Relaxed structures from a DFT study of an adlayer of cod on Rh(211)

They can include metastable forms and reference structures, such as a clean host or a free molecule. Learned potentials proposed many of the starting structures, and made any amorphous part.

A slab (C24H36Rh120), relaxed in rev-vdW-DF2 with the first 60 atoms held:
180
Lattice="13.4753 0 0 -2.6951 13.2031 0 0 0 27.5" pbc="T T F"
Rh 6.738 0 6
Rh -0.27 1.32 6
Rh 6.199 2.641 6
Rh -0.808 3.961 6
Rh 5.66 5.281 6
Rh -1.347 6.601 6
Rh 5.121 7.922 6
Rh -1.887 9.242 6
Rh 4.582 10.562 6
Rh -2.426 11.883 6
Rh 2.156 0.44 6.778
Rh 8.624 1.76 6.778
Rh 1.617 3.081 6.778
Rh 8.085 4.401 6.778
Rh 1.078 5.721 6.778
Rh 7.546 7.042 6.778
Rh 0.539 8.362 6.778
Rh 7.007 9.682 6.778
Rh 0 11.002 6.778
Rh 6.468 12.323 6.778
Rh 11.05 0.88 7.556
Rh 4.043 2.2 7.556
Rh 10.511 3.521 7.556
Rh 3.504 4.841 7.556
Rh 9.972 6.161 7.556
Rh 2.965 7.482 7.556
Rh 9.433 8.802 7.556
Rh 2.426 10.122 7.556
Rh 8.894 11.443 7.556
Rh 1.887 12.763 7.556
Rh 0 0 8.334
Rh 6.468 1.32 8.334
Rh -0.539 2.641 8.334
Rh 5.929 3.961 8.334
Rh -1.078 5.281 8.334
Rh 5.39 6.601 8.334
Rh -1.617 7.922 8.334
Rh 4.851 9.242 8.334
Rh -2.156 10.562 8.334
Rh 4.312 11.883 8.334
Rh 8.894 0.44 9.112
Rh 1.887 1.76 9.112
Rh 8.355 3.081 9.112
Rh 1.347 4.401 9.112
Rh 7.816 5.721 9.112
Rh 0.808 7.042 9.112
Rh 7.277 8.362 9.112
Rh 0.27 9.682 9.112
Rh 6.738 11.002 9.112
Rh -0.269 12.323 9.112
Rh 4.312 0.88 9.89
Rh 10.78 2.2 9.89
Rh 3.773 3.521 9.89
Rh 10.241 4.841 9.89
Rh 3.234 6.161 9.89
Rh 9.702 7.482 9.89
Rh 2.695 8.802 9.89
Rh 9.163 10.122 9.89
Rh 2.156 11.443 9.89
Rh 8.624 12.763 9.89
Rh 6.177 2.637 10.648
Rh 5.641 5.273 10.647
Rh 5.105 7.917 10.648
Rh 11.565 9.235 10.64
Rh 11.024 11.882 10.644
Rh 13.184 1.317 10.652
Rh 12.642 3.956 10.655
Rh 12.107 6.595 10.657
Rh 4.567 10.561 10.652
Rh 4.017 13.199 10.653
Rh 2.135 0.435 11.387
Rh 8.596 1.757 11.395
Rh 1.584 3.081 11.398
Rh 8.057 4.396 11.407
Rh 1.062 5.723 11.397
Rh 7.523 7.023 11.422
Rh 0.516 8.353 11.391
Rh 7.003 9.686 11.394
Rh -0.03 10.989 11.394
Rh 6.447 12.323 11.388
Rh 11.045 0.887 12.227
Rh 4.04 2.198 12.178
Rh 10.51 3.53 12.233
Rh 3.512 4.85 12.188
Rh 9.979 6.149 12.2
Rh 2.982 7.512 12.222
Rh 9.444 8.804 12.183
Rh 2.429 10.114 12.197
Rh 8.904 11.473 12.214
Rh 1.894 12.737 12.206
Rh -0.002 0.025 12.988
Rh 6.438 1.312 13.025
Rh -0.529 2.648 13.025
Rh 5.92 3.955 13.034
Rh -1.077 5.29 12.999
Rh 5.38 6.598 12.999
Rh -1.611 7.928 13.031
Rh 4.874 9.26 12.98
Rh 11.301 10.561 12.986
Rh 4.321 11.883 13.038
Rh 8.851 0.446 13.664
Rh 1.871 1.766 13.693
Rh 8.303 3.034 13.68
Rh 1.349 4.402 13.71
Rh 7.797 5.712 13.717
Rh 0.798 7.027 13.686
Rh 7.285 8.38 13.69
Rh 0.224 9.693 13.658
Rh 6.728 11.004 13.684
Rh -0.292 12.328 13.685
Rh 4.237 0.878 14.416
Rh 10.722 2.185 14.442
Rh 3.724 3.492 14.42
Rh 9.129 10.135 14.45
Rh 3.156 6.165 14.479
Rh 9.658 7.486 14.462
Rh 2.078 11.464 14.46
Rh 10.171 4.853 14.597
Rh 2.679 8.807 14.578
Rh 8.598 12.75 14.659
H 5.275 8.232 15.242
H -2.234 12.326 15.193
H -0.829 4.974 15.632
H 7.547 5.563 15.647
C 4.363 8.343 15.864
C 10.353 12.287 15.859
C 8.624 5.459 16.026
H 0.34 8.941 15.983
C 11.671 5.107 16.128
H 6.34 12.332 16.114
H 11.589 2.988 16.221
H 10.955 10.234 16.175
H 5.084 10.296 16.175
C 10.061 10.888 16.205
C 3.89 7.027 16.295
H -1.418 7.17 16.262
C 1.39 8.81 16.305
H 1.478 10.951 16.266
H 0.12 1.066 16.371
C 10.971 3.899 16.403
H 4.696 6.268 16.374
C 9.111 6.808 16.382
C 2.141 10.029 16.365
C 7.391 12.31 16.44
H 10.003 1.231 16.454
H 8.02 3.473 16.532
C 10.69 0.379 16.605
H 8.29 7.521 16.595
H 0.926 6.8 16.717
H 7.215 10.224 16.716
C 4.561 9.539 16.785
C 13.176 0.19 16.896
C 11.604 6.395 16.907
C 8.555 4.302 17.029
C 1.533 7.589 17.192
C 7.717 11.061 17.227
C 3.289 10.182 17.339
C 10.241 6.915 17.389
C 9.188 10.66 17.423
C 9.926 3.796 17.498
C 2.926 6.994 17.465
H 3.472 11.25 17.533
C 11.85 0.594 17.553
H 5.247 9.252 17.608
H 10.378 7.973 17.664
H 9.202 9.596 17.704
H -2.246 13.095 17.66
H 9.825 2.752 17.833
H 2.785 5.953 17.798
H -1.202 6.295 17.786
H 11.9 1.65 17.861
H 7.934 4.609 17.895
H 1.04 7.811 18.162
H 7.228 11.151 18.22
H 9.938 6.405 18.323
H 3.405 7.521 18.313
H 3.001 9.731 18.306
H 9.632 11.203 18.279
H 10.274 4.36 18.379
H 11.67 0.017 18.476

A slab (C24H36Rh120), relaxed in rev-vdW-DF2 with the first 60 atoms held:
180
Lattice="13.4753 0 0 -2.6951 13.2031 0 0 0 27.5" pbc="T T F"
Rh 6.738 0 6
Rh -0.27 1.32 6
Rh 6.199 2.641 6
Rh -0.808 3.961 6
Rh 5.66 5.281 6
Rh -1.347 6.601 6
Rh 5.121 7.922 6
Rh -1.887 9.242 6
Rh 4.582 10.562 6
Rh -2.426 11.883 6
Rh 2.156 0.44 6.778
Rh 8.624 1.76 6.778
Rh 1.617 3.081 6.778
Rh 8.085 4.401 6.778
Rh 1.078 5.721 6.778
Rh 7.546 7.042 6.778
Rh 0.539 8.362 6.778
Rh 7.007 9.682 6.778
Rh 0 11.002 6.778
Rh 6.468 12.323 6.778
Rh 11.05 0.88 7.556
Rh 4.043 2.2 7.556
Rh 10.511 3.521 7.556
Rh 3.504 4.841 7.556
Rh 9.972 6.161 7.556
Rh 2.965 7.482 7.556
Rh 9.433 8.802 7.556
Rh 2.426 10.122 7.556
Rh 8.894 11.443 7.556
Rh 1.887 12.763 7.556
Rh 0 0 8.334
Rh 6.468 1.32 8.334
Rh -0.539 2.641 8.334
Rh 5.929 3.961 8.334
Rh -1.078 5.281 8.334
Rh 5.39 6.601 8.334
Rh -1.617 7.922 8.334
Rh 4.851 9.242 8.334
Rh -2.156 10.562 8.334
Rh 4.312 11.883 8.334
Rh 8.894 0.44 9.112
Rh 1.887 1.76 9.112
Rh 8.355 3.081 9.112
Rh 1.347 4.401 9.112
Rh 7.816 5.721 9.112
Rh 0.808 7.042 9.112
Rh 7.277 8.362 9.112
Rh 0.27 9.682 9.112
Rh 6.738 11.002 9.112
Rh -0.269 12.323 9.112
Rh 4.312 0.88 9.89
Rh 10.78 2.2 9.89
Rh 3.773 3.521 9.89
Rh 10.241 4.841 9.89
Rh 3.234 6.161 9.89
Rh 9.702 7.482 9.89
Rh 2.695 8.802 9.89
Rh 9.163 10.122 9.89
Rh 2.156 11.443 9.89
Rh 8.624 12.763 9.89
Rh 6.713 0.001 10.649
Rh 13.179 1.316 10.65
Rh 5.643 5.276 10.65
Rh 12.101 6.591 10.648
Rh 5.101 7.914 10.649
Rh 6.181 2.642 10.655
Rh 12.641 3.954 10.658
Rh 11.566 9.235 10.652
Rh 4.558 10.56 10.654
Rh 11.032 11.876 10.652
Rh 2.124 0.429 11.394
Rh 8.598 1.763 11.398
Rh 1.591 3.074 11.388
Rh 8.067 4.398 11.409
Rh 1.054 5.717 11.393
Rh 7.529 7.036 11.405
Rh 0.51 8.354 11.397
Rh 6.989 9.674 11.38
Rh -0.013 10.991 11.394
Rh 6.445 12.325 11.384
Rh 11.045 0.887 12.216
Rh 4.042 2.191 12.181
Rh 10.511 3.521 12.24
Rh 3.505 4.856 12.183
Rh 9.982 6.149 12.233
Rh 2.958 7.505 12.206
Rh 9.438 8.82 12.217
Rh 2.43 10.124 12.224
Rh 8.892 11.439 12.19
Rh 1.891 12.743 12.201
Rh -0.002 0.007 13.029
Rh 6.461 1.322 13.03
Rh -0.53 2.642 13.008
Rh 5.922 3.968 13.038
Rh -1.066 5.276 13.023
Rh 5.389 6.602 13.029
Rh -1.611 7.903 13.01
Rh 4.864 9.248 12.998
Rh -2.156 10.575 12.991
Rh 4.288 11.895 13.015
Rh 6.676 11.011 13.631
Rh 8.846 0.433 13.691
Rh 1.873 1.763 13.693
Rh 8.317 3.067 13.698
Rh 1.333 4.393 13.695
Rh 7.802 5.739 13.71
Rh 0.794 7.024 13.704
Rh 7.255 8.341 13.68
Rh 0.264 9.643 13.68
Rh -0.297 12.34 13.68
Rh 4.255 0.898 14.408
Rh 3.711 3.509 14.415
Rh 3.175 6.12 14.409
Rh 8.519 12.736 14.395
Rh 10.765 2.177 14.497
Rh 10.186 4.803 14.518
Rh 9.689 7.541 14.472
Rh 2.741 8.806 14.5
Rh 2.034 11.426 14.521
Rh 9.07 10.131 14.603
H -1.765 10.016 15.19
H -0.267 3.779 15.819
C 10.806 9.953 15.834
H 4.924 10.977 15.802
H 4.866 8.49 15.943
H 12.656 1.322 16.046
H 6.814 9.711 16
H 8.065 3.049 16.21
H 11.486 7.952 16.179
C 10.556 8.555 16.206
C 4.003 9.105 16.239
H 0.114 9.28 16.247
C 11.947 2.126 16.296
H 0.167 11.792 16.34
H 7.569 11.898 16.28
H -2.267 11.986 16.261
C 7.849 9.792 16.352
C 8.347 11.126 16.449
C 9.359 4.728 16.526
H 8.624 5.544 16.457
H 10.842 6.216 16.532
C 1.071 11.179 16.467
H 10.527 0.601 16.615
C 10.638 1.69 16.624
C 10.71 5.139 16.604
C 2.865 8.362 16.63
C 2.263 11.927 16.613
H 2.119 13.022 16.629
C 12.668 3.379 16.702
H 3.019 7.27 16.672
C 4.455 10.479 16.677
H 7.739 7.741 16.84
C 10.825 11.114 16.821
C 8.718 3.455 17.014
C 0.709 9.815 17.015
C 8.222 8.642 17.258
C 3.511 11.485 17.345
H -0.008 3.078 17.409
C 11.869 4.506 17.351
H 5.283 10.312 17.396
C 9.458 11.481 17.412
C 9.609 2.328 17.54
C 9.717 8.344 17.457
H 4.12 12.387 17.525
H -0.884 5.315 17.551
C 1.762 8.839 17.55
H -1.923 10.905 17.631
H 9.432 12.558 17.639
H 8.019 3.733 17.827
H 9.811 7.311 17.821
H 0 9.999 17.848
H 8.925 1.522 17.855
H 1.201 7.949 17.88
H 7.747 8.814 18.247
H 11.51 4.179 18.342
H 10.131 8.98 18.263
H 3.22 11.118 18.345
H 9.286 10.96 18.371
H 10.113 2.663 18.462
H 2.222 9.254 18.465

A slab (C32H48Rh120), relaxed in rev-vdW-DF2 with the first 60 atoms held:
200
Lattice="13.4753 0 0 -2.6951 13.2031 0 0 0 27.5" pbc="T T F"
Rh 6.738 0 6
Rh -0.27 1.32 6
Rh 6.199 2.641 6
Rh -0.808 3.961 6
Rh 5.66 5.281 6
Rh -1.347 6.601 6
Rh 5.121 7.922 6
Rh -1.887 9.242 6
Rh 4.582 10.562 6
Rh -2.426 11.883 6
Rh 2.156 0.44 6.778
Rh 8.624 1.76 6.778
Rh 1.617 3.081 6.778
Rh 8.085 4.401 6.778
Rh 1.078 5.721 6.778
Rh 7.546 7.042 6.778
Rh 0.539 8.362 6.778
Rh 7.007 9.682 6.778
Rh 0 11.002 6.778
Rh 6.468 12.323 6.778
Rh 11.05 0.88 7.556
Rh 4.043 2.2 7.556
Rh 10.511 3.521 7.556
Rh 3.504 4.841 7.556
Rh 9.972 6.161 7.556
Rh 2.965 7.482 7.556
Rh 9.433 8.802 7.556
Rh 2.426 10.122 7.556
Rh 8.894 11.443 7.556
Rh 1.887 12.763 7.556
Rh 0 0 8.334
Rh 6.468 1.32 8.334
Rh -0.539 2.641 8.334
Rh 5.929 3.961 8.334
Rh -1.078 5.281 8.334
Rh 5.39 6.601 8.334
Rh -1.617 7.922 8.334
Rh 4.851 9.242 8.334
Rh -2.156 10.562 8.334
Rh 4.312 11.883 8.334
Rh 8.894 0.44 9.112
Rh 1.887 1.76 9.112
Rh 8.355 3.081 9.112
Rh 1.347 4.401 9.112
Rh 7.816 5.721 9.112
Rh 0.808 7.042 9.112
Rh 7.277 8.362 9.112
Rh 0.27 9.682 9.112
Rh 6.738 11.002 9.112
Rh -0.269 12.323 9.112
Rh 4.312 0.88 9.89
Rh 10.78 2.2 9.89
Rh 3.773 3.521 9.89
Rh 10.241 4.841 9.89
Rh 3.234 6.161 9.89
Rh 9.702 7.482 9.89
Rh 2.695 8.802 9.89
Rh 9.163 10.122 9.89
Rh 2.156 11.443 9.89
Rh 8.624 12.763 9.89
Rh 13.184 1.313 10.646
Rh 6.174 2.639 10.646
Rh 12.64 3.954 10.648
Rh 12.103 6.6 10.646
Rh 11.568 9.239 10.639
Rh 11.028 11.88 10.646
Rh 4.018 13.193 10.647
Rh 5.643 5.278 10.654
Rh 5.1 7.921 10.652
Rh 4.558 10.556 10.666
Rh 2.148 0.439 11.397
Rh 8.597 1.754 11.395
Rh 1.591 3.071 11.38
Rh 8.068 4.397 11.398
Rh 1.055 5.723 11.385
Rh 7.524 7.029 11.413
Rh 0.513 8.366 11.398
Rh 6.994 9.682 11.401
Rh -0.019 11.003 11.404
Rh 6.455 12.319 11.386
Rh 11.046 0.878 12.221
Rh 4.05 2.223 12.221
Rh 10.511 3.522 12.232
Rh 3.505 4.841 12.187
Rh 9.98 6.148 12.2
Rh 2.976 7.494 12.216
Rh 9.44 8.809 12.186
Rh 2.425 10.123 12.247
Rh 8.905 11.472 12.218
Rh 1.909 12.754 12.23
Rh 0 0.013 12.982
Rh 6.453 1.311 12.998
Rh -0.53 2.638 13.016
Rh 5.929 3.979 12.996
Rh 12.377 5.298 12.971
Rh 5.389 6.616 13.023
Rh 11.844 7.928 13.018
Rh 4.864 9.247 13.029
Rh 11.313 10.556 12.991
Rh 4.336 11.886 13.034
Rh 1.296 4.404 13.629
Rh 8.861 0.45 13.666
Rh 1.863 1.743 13.68
Rh 8.33 3.048 13.684
Rh 7.82 5.717 13.692
Rh 0.77 7.036 13.68
Rh 7.28 8.364 13.707
Rh 0.22 9.68 13.696
Rh 6.725 10.999 13.689
Rh -0.27 12.342 13.697
Rh 10.734 2.178 14.446
Rh 3.138 6.136 14.394
Rh 9.109 10.12 14.449
Rh 4.29 0.944 14.47
Rh 9.668 7.476 14.463
Rh 2.613 8.773 14.508
Rh 2.113 11.409 14.523
Rh 3.667 3.535 14.628
Rh 10.207 4.843 14.636
Rh 8.608 12.738 14.663
H 6.324 3.448 15.226
H -2.248 12.192 15.211
H -0.668 4.991 15.395
C 5.41 3.38 15.858
H 7.822 5.545 15.863
C 10.338 12.188 15.874
H 1.365 3.152 16.042
C 11.884 5.139 15.986
H -1.14 7.192 16.033
H 5.033 10.061 15.964
H 11.815 3.018 16.133
H -0.169 9.91 16.15
H 6.336 12.413 16.099
H 6.067 1.367 16.161
C 5.144 1.98 16.206
C 8.88 5.476 16.218
H 4.227 7.689 16.197
H 10.872 10.122 16.238
C 10.001 10.805 16.239
H 2.185 5.332 16.282
H 5.781 5.411 16.319
H 0.158 0.952 16.356
C 2.414 3.218 16.372
C 11.231 3.937 16.371
C 3.592 8.569 16.393
H 0.625 12.348 16.44
C 7.383 12.353 16.435
H 10.07 1.283 16.465
C 2.939 4.541 16.467
C 9.385 6.842 16.452
C 1.268 11.457 16.508
H 2.909 12.78 16.542
C 10.726 0.401 16.604
H 1.959 7.235 16.578
C 2.222 8.297 16.629
C 2.658 11.721 16.608
C 11.918 6.445 16.737
H 8.582 7.564 16.704
H 7.116 10.277 16.709
H 2.334 1.161 16.829
C 4.413 9.748 16.827
C 13.196 0.096 16.9
H 8.337 3.529 16.896
C 5.411 4.525 16.863
C 0.491 10.256 16.978
C 7.649 11.091 17.227
C 2.806 2.058 17.261
C 8.93 4.377 17.28
C 10.613 7.01 17.328
C 4.038 4.875 17.45
C 9.098 10.62 17.442
C 3.712 10.975 17.41
C 4.303 1.757 17.453
H 10.775 8.082 17.526
C 1.256 9.052 17.526
C 11.892 0.561 17.555
C 10.34 3.873 17.595
H -0.81 6.342 17.553
H 5.132 9.383 17.59
H 4.511 11.705 17.626
H 6.138 4.311 17.671
H 4.004 5.946 17.701
H 9.062 9.555 17.725
H -2.234 12.991 17.667
H 4.395 0.716 17.797
H 0.492 8.326 17.848
H -0.207 10.6 17.77
H 11.997 1.613 17.862
H 10.277 2.842 17.973
H 8.426 4.734 18.202
H 7.156 11.203 18.216
H 2.33 2.206 18.254
H 4.722 2.376 18.269
H 10.41 6.553 18.317
H 9.554 11.143 18.305
H 3.856 4.331 18.393
H 10.802 4.465 18.405
H 1.785 9.348 18.448
H 3.283 10.718 18.393
H 8.989 13.196 18.478

A slab (C32H48Rh120), relaxed in rev-vdW-DF2 with the first 60 atoms held:
200
Lattice="13.4753 0 0 -2.6951 13.2031 0 0 0 27.5" pbc="T T F"
Rh 6.738 0 6
Rh -0.27 1.32 6
Rh 6.199 2.641 6
Rh -0.808 3.961 6
Rh 5.66 5.281 6
Rh -1.347 6.601 6
Rh 5.121 7.922 6
Rh -1.887 9.242 6
Rh 4.582 10.562 6
Rh -2.426 11.883 6
Rh 2.156 0.44 6.778
Rh 8.624 1.76 6.778
Rh 1.617 3.081 6.778
Rh 8.085 4.401 6.778
Rh 1.078 5.721 6.778
Rh 7.546 7.042 6.778
Rh 0.539 8.362 6.778
Rh 7.007 9.682 6.778
Rh 0 11.002 6.778
Rh 6.468 12.323 6.778
Rh 11.05 0.88 7.556
Rh 4.043 2.2 7.556
Rh 10.511 3.521 7.556
Rh 3.504 4.841 7.556
Rh 9.972 6.161 7.556
Rh 2.965 7.482 7.556
Rh 9.433 8.802 7.556
Rh 2.426 10.122 7.556
Rh 8.894 11.443 7.556
Rh 1.887 12.763 7.556
Rh 0 0 8.334
Rh 6.468 1.32 8.334
Rh -0.539 2.641 8.334
Rh 5.929 3.961 8.334
Rh -1.078 5.281 8.334
Rh 5.39 6.601 8.334
Rh -1.617 7.922 8.334
Rh 4.851 9.242 8.334
Rh -2.156 10.562 8.334
Rh 4.312 11.883 8.334
Rh 8.894 0.44 9.112
Rh 1.887 1.76 9.112
Rh 8.355 3.081 9.112
Rh 1.347 4.401 9.112
Rh 7.816 5.721 9.112
Rh 0.808 7.042 9.112
Rh 7.277 8.362 9.112
Rh 0.27 9.682 9.112
Rh 6.738 11.002 9.112
Rh -0.269 12.323 9.112
Rh 4.312 0.88 9.89
Rh 10.78 2.2 9.89
Rh 3.773 3.521 9.89
Rh 10.241 4.841 9.89
Rh 3.234 6.161 9.89
Rh 9.702 7.482 9.89
Rh 2.695 8.802 9.89
Rh 9.163 10.122 9.89
Rh 2.156 11.443 9.89
Rh 8.624 12.763 9.89
Rh 13.176 1.316 10.649
Rh 12.104 6.591 10.639
Rh 5.094 7.916 10.642
Rh 11.029 11.879 10.649
Rh 4.019 13.196 10.641
Rh 6.172 2.636 10.658
Rh 12.644 3.955 10.66
Rh 5.637 5.276 10.651
Rh 11.564 9.237 10.654
Rh 4.561 10.559 10.656
Rh 2.129 0.437 11.397
Rh 8.598 1.755 11.396
Rh 1.599 3.072 11.386
Rh 8.069 4.395 11.399
Rh 1.062 5.713 11.394
Rh 7.521 7.036 11.395
Rh 0.512 8.353 11.391
Rh 6.991 9.672 11.382
Rh -0.011 10.996 11.391
Rh 6.453 12.319 11.394
Rh 11.044 0.893 12.23
Rh 4.036 2.219 12.226
Rh 10.517 3.524 12.234
Rh 3.517 4.832 12.216
Rh 9.98 6.155 12.208
Rh 2.959 7.494 12.216
Rh 9.429 8.826 12.229
Rh 2.437 10.126 12.216
Rh 8.908 11.438 12.205
Rh 1.896 12.754 12.208
Rh 13.463 -0.001 13.023
Rh 6.473 1.311 13.011
Rh -0.523 2.645 13.017
Rh 5.912 3.96 12.992
Rh 12.395 5.283 13.016
Rh 5.38 6.597 13.019
Rh -1.604 7.909 13.003
Rh 4.873 9.247 13.002
Rh -2.153 10.572 12.981
Rh 4.304 11.886 13.018
Rh 6.724 10.982 13.645
Rh 8.856 0.426 13.698
Rh 1.863 1.752 13.68
Rh 8.33 3.053 13.681
Rh 1.347 4.384 13.661
Rh 7.79 5.75 13.68
Rh 0.782 7.023 13.697
Rh 7.248 8.345 13.678
Rh 0.261 9.641 13.666
Rh -0.293 12.353 13.673
Rh 4.269 0.86 14.421
Rh 3.154 6.158 14.406
Rh 9.666 7.466 14.427
Rh 8.526 12.746 14.418
Rh 10.78 2.204 14.509
Rh 10.129 4.822 14.51
Rh 2.734 8.818 14.49
Rh 2.027 11.409 14.513
Rh 9.105 10.129 14.764
Rh 3.688 3.53 14.853
H -1.677 10.466 15.241
H 6.243 4.352 15.38
H 5.947 2.019 15.726
H -0.428 4.165 15.84
H 11.168 8.3 15.779
C 10.922 10.399 15.913
H 4.897 10.978 15.863
H 4.828 8.486 15.965
H 12.736 1.675 16.086
C 5.418 4.062 16.053
H 6.809 9.824 16.126
H 1.475 2.658 16.162
C 5.224 2.671 16.249
H 8.062 2.932 16.181
C 10.486 9.075 16.204
H 0.063 9.238 16.183
H -2.413 12.478 16.248
C 11.946 2.404 16.32
H 1.839 5.013 16.35
H 8.343 5.474 16.335
C 3.964 9.104 16.255
H 0.122 11.768 16.291
H 7.529 12.046 16.253
C 1.013 11.14 16.435
C 2.458 2.969 16.536
C 9.159 4.745 16.457
H 5.14 6.1 16.548
H 10.437 6.416 16.52
C 7.838 9.954 16.473
C 8.324 11.301 16.488
C 2.687 4.371 16.631
C 10.448 5.322 16.577
H 2.941 7.282 16.602
C 2.803 8.373 16.605
C 2.213 11.869 16.604
H 2.074 12.958 16.581
H 10.692 0.745 16.68
C 10.695 1.837 16.661
C 12.531 3.732 16.723
C 4.415 10.466 16.72
C 10.808 11.581 16.844
H 2.892 0.95 17.026
C 8.643 3.432 16.984
C 0.627 9.779 16.97
C 5.067 5.126 17.066
H 7.871 7.919 17.06
C 11.647 4.812 17.348
C 3.113 1.949 17.441
C 8.286 8.872 17.43
C 3.441 11.448 17.376
C 9.407 11.762 17.448
C 4.637 2.13 17.543
H -0.14 3.515 17.456
H 12.308 5.679 17.521
C 9.813 8.745 17.528
C 1.684 8.819 17.522
H 5.226 10.291 17.457
C 9.619 2.41 17.561
C 3.651 4.967 17.647
H -1.904 11.506 17.646
H 4.029 12.36 17.582
H 9.261 12.823 17.697
H 5.111 1.168 17.791
H 7.897 3.667 17.771
H 10.072 7.724 17.843
H 1.135 7.914 17.835
H -0.111 9.956 17.78
H 9.002 1.56 17.903
H 5.827 5.147 17.876
H 3.278 5.948 17.977
H 11.315 4.488 18.35
H 10.216 9.409 18.31
H 2.642 1.981 18.445
H 4.899 2.805 18.371
H 7.839 9.045 18.43
H 2.121 9.235 18.448
H 3.131 11.066 18.365
H 9.31 11.213 18.4
H 10.09 2.818 18.472
H 3.662 4.338 18.551
